Relaxed structures: Im-3m Li(110) on Cmcm LaRh(010)

15 cells of Li(110) on 8 of LaRh(010), with [1-1-1] along [10-2]; the film is strained by +1.4% and +0.2% in the plane and −0.3% along its normal. The learned potential PET-MAD placed the film on the substrate, for up to three pairs of terminations. DFT then relaxed up to 6 Å on each side of the interface, with the rest of the substrate held and the rest of the film rigid, and the same atoms of each slab alone.

The interface (La32Li75Rh32), relaxed in r2SCAN+rVV10:
139
Lattice="3.966 8.1957 0 -11.8979 8.1957 0 0 0 33.6" pbc="T T F"
La -5.954 5.126 6.565
La -1.988 5.126 6.565
La 1.978 5.126 6.565
La -9.92 9.224 6.565
La -5.954 9.224 6.565
La -1.988 9.224 6.565
La 1.978 9.224 6.565
La -5.954 13.322 6.565
Rh -3.978 3.072 7.138
Rh -0.012 3.072 7.138
Rh -7.944 7.17 7.138
Rh -3.978 7.17 7.138
Rh -0.012 7.17 7.138
Rh -7.944 11.267 7.138
Rh -3.978 11.267 7.138
Rh -7.944 15.365 7.138
Rh -0.001 1.025 9.144
Rh -3.966 5.122 9.144
Rh -0.001 5.122 9.144
Rh -7.932 9.22 9.144
Rh -3.966 9.22 9.144
Rh -0.001 9.22 9.144
Rh -7.932 13.318 9.144
Rh -3.966 13.318 9.144
La -1.988 3.076 9.667
La -9.92 7.174 9.667
La -5.954 7.174 9.667
La -1.988 7.174 9.667
La 1.978 7.174 9.667
La -9.92 11.272 9.667
La -5.954 11.272 9.667
La -1.988 11.272 9.667
La 0.002 1.025 12.176
La -3.96 5.121 12.174
La 0.003 5.121 12.21
La -7.923 9.217 12.196
La -3.974 9.226 12.21
La -0.01 9.226 12.174
La -7.944 13.326 12.194
La -3.972 13.323 12.177
Rh -1.984 3.085 12.792
Rh 1.987 7.148 12.804
Rh -9.916 7.174 12.792
Rh -5.957 7.2 12.805
Rh -1.984 7.171 12.796
Rh -9.923 11.293 12.807
Rh -5.943 11.25 12.809
Rh -1.984 11.262 12.79
Rh -5.927 5.123 14.936
Rh 1.967 9.221 14.939
Rh -1.923 5.118 15.048
Rh -9.857 9.219 14.978
Rh -2.04 9.225 15.04
Rh -6.002 13.325 14.977
La -7.931 11.274 15.146
La 0.032 3.022 15.174
La -3.964 3.075 15.151
Rh 1.954 5.131 15.159
La -7.914 7.144 15.175
La -3.934 7.123 15.15
La -0.029 7.226 15.151
Rh -5.918 9.217 15.165
La -3.991 11.324 15.174
La -7.944 15.398 15.172
Li -1.647 2.05 17.618
Li -3.147 4.765 17.64
Li 0.046 5.085 17.556
Li -10.612 8.602 17.634
Li -7.617 9.097 17.599
Li -4.016 9.273 17.556
Li -0.857 9.607 17.637
Li -2.333 12.353 17.617
Li -8.269 13.463 17.601
Li -5.281 13.968 17.631
Li -5.733 6.825 17.661
Li -1.982 7.178 17.682
Li 1.768 7.578 17.654
Li -9.824 11.199 17.677
Li -6.039 11.362 17.671
Li 0.437 2.567 19.996
Li -1.562 4.733 20.024
Li 1.83 5.319 19.962
Li -7.26 6.391 20.009
Li -3.736 6.952 20
Li -0.239 7.49 20
Li 3.257 8.06 20.014
Li -5.814 9.118 19.963
Li -2.426 9.719 20.024
Li -7.932 11.32 19.998
Li -4.43 11.877 19.997
Li -4.955 4.238 20.064
Li -9.209 8.586 20.066
Li 0.95 10.226 20.052
Li -6.681 14.077 20.061
Li -1.206 2.328 22.454
Li -3.321 4.514 22.454
Li 0.116 5.06 22.454
Li -8.873 6.153 22.454
Li -5.436 6.699 22.454
Li -1.999 7.246 22.454
Li 1.438 7.792 22.454
Li -10.988 8.338 22.454
Li -7.551 8.885 22.454
Li -4.114 9.431 22.454
Li -0.677 9.978 22.454
Li -9.666 11.07 22.454
Li -6.229 11.617 22.454
Li -2.792 12.163 22.454
Li -8.344 13.802 22.454
Li -2.921 2.041 24.866
Li 0.516 2.587 24.866
Li -5.037 4.226 24.866
Li -1.599 4.773 24.866
Li 1.838 5.319 24.866
Li -7.152 6.412 24.866
Li -3.715 6.958 24.866
Li -0.277 7.505 24.866
Li 3.16 8.051 24.866
Li -9.267 8.597 24.866
Li -5.83 9.144 24.866
Li -2.393 9.69 24.866
Li -7.945 11.329 24.866
Li -4.508 11.876 24.866
Li -6.623 14.061 24.866
Li -1.206 2.329 27.224
Li -3.321 4.515 27.224
Li 0.116 5.061 27.224
Li -8.873 6.154 27.224
Li -5.436 6.7 27.224
Li -1.999 7.247 27.224
Li 1.438 7.793 27.224
Li -10.989 8.339 27.224
Li -7.551 8.886 27.224
Li -4.114 9.432 27.224
Li -0.677 9.979 27.224
Li -9.667 11.071 27.224
Li -6.229 11.618 27.224
Li -2.792 12.164 27.224
Li -8.345 13.803 27.224

The strained slab of Im-3m Li(110) alone (Li75), relaxed in r2SCAN+rVV10:
75
Lattice="3.966 8.1957 0 -11.8979 8.1957 0 0 0 23.04" pbc="T T F"
Li -1.201 2.351 6.753
Li -3.316 4.537 6.753
Li 0.121 5.083 6.753
Li -8.868 6.176 6.753
Li -5.431 6.722 6.753
Li -1.994 7.269 6.753
Li 1.443 7.815 6.753
Li -10.983 8.361 6.753
Li -7.546 8.908 6.753
Li -4.109 9.454 6.753
Li -0.672 10.001 6.753
Li -9.661 11.093 6.753
Li -6.224 11.64 6.753
Li -2.787 12.186 6.753
Li -8.339 13.825 6.753
Li -2.917 2.066 9.11
Li 0.521 2.612 9.11
Li -5.032 4.251 9.11
Li -1.595 4.798 9.11
Li 1.843 5.344 9.11
Li -7.147 6.437 9.11
Li -3.71 6.983 9.11
Li -0.273 7.53 9.11
Li 3.165 8.076 9.11
Li -9.262 8.622 9.11
Li -5.825 9.169 9.11
Li -2.388 9.715 9.11
Li -7.94 11.354 9.11
Li -4.503 11.901 9.11
Li -6.618 14.086 9.11
Li -1.2 2.349 11.517
Li -3.315 4.534 11.517
Li 0.122 5.081 11.517
Li -8.867 6.173 11.517
Li -5.43 6.72 11.517
Li -1.993 7.266 11.517
Li 1.444 7.813 11.517
Li -10.983 8.359 11.517
Li -7.545 8.905 11.517
Li -4.108 9.452 11.517
Li -0.671 9.998 11.517
Li -9.661 11.091 11.517
Li -6.224 11.637 11.517
Li -2.786 12.184 11.517
Li -8.339 13.823 11.517
Li -2.916 2.061 13.929
Li 0.521 2.608 13.929
Li -5.031 4.247 13.929
Li -1.594 4.793 13.929
Li 1.843 5.34 13.929
Li -7.146 6.432 13.929
Li -3.709 6.979 13.929
Li -0.272 7.525 13.929
Li 3.166 8.071 13.929
Li -9.261 8.618 13.929
Li -5.824 9.164 13.929
Li -2.387 9.711 13.929
Li -7.939 11.35 13.929
Li -4.502 11.896 13.929
Li -6.617 14.082 13.929
Li -1.2 2.35 16.287
Li -3.315 4.535 16.287
Li 0.122 5.082 16.287
Li -8.868 6.174 16.287
Li -5.431 6.721 16.287
Li -1.993 7.267 16.287
Li 1.444 7.814 16.287
Li -10.983 8.36 16.287
Li -7.546 8.906 16.287
Li -4.109 9.453 16.287
Li -0.671 9.999 16.287
Li -9.661 11.092 16.287
Li -6.224 11.638 16.287
Li -2.787 12.185 16.287
Li -8.339 13.824 16.287
